Relaxed crystal structures

CuAuGa2Te2Se2 (C2), relaxed in r2SCAN+rVV10:
{"group": "C2", "cell": {"a": 8.372, "b": 11.598, "c": 5.899, "beta": 134.69}, "sites": [["Au", "2a", 0, 0, 0], ["Cu", "2b", 0, 0.7727, 0.5], ["Ga", "2a", 0, 0.5014, 0], ["Ga", "2b", 0, 0.2656, 0.5], ["Te", "4c", 0.2365, 0.6401, 0.9836], ["Se", "4c", 0.2372, 0.3791, 0.4751]]}

AgAuGa2Te2Se2 (C2), relaxed in r2SCAN+rVV10:
{"group": "C2", "cell": {"a": 8.707, "b": 11.517, "c": 6.048, "beta": 134.51}, "sites": [["Au", "2a", 0, 0, 0], ["Ag", "2b", 0, 0.7684, 0.5], ["Ga", "2a", 0, 0.4887, 0], ["Ga", "2b", 0, 0.2549, 0.5], ["Te", "4c", 0.2452, 0.6238, 0.0081], ["Se", "4c", 0.2187, 0.3749, 0.4751]]}

Ag2InAlTe2Se2 (C2), relaxed in r2SCAN+rVV10:
{"group": "C2", "cell": {"a": 8.846, "b": 11.794, "c": 6.167, "beta": 134.34}, "sites": [["Ag", "2a", 0, 0, 0], ["Ag", "2b", 0, 0.7785, 0.5], ["In", "2a", 0, 0.514, 0], ["Al", "2b", 0, 0.2776, 0.5], ["Te", "4c", 0.2338, 0.1489, 0.4866], ["Se", "4c", 0.2233, 0.3865, 0.9604]]}
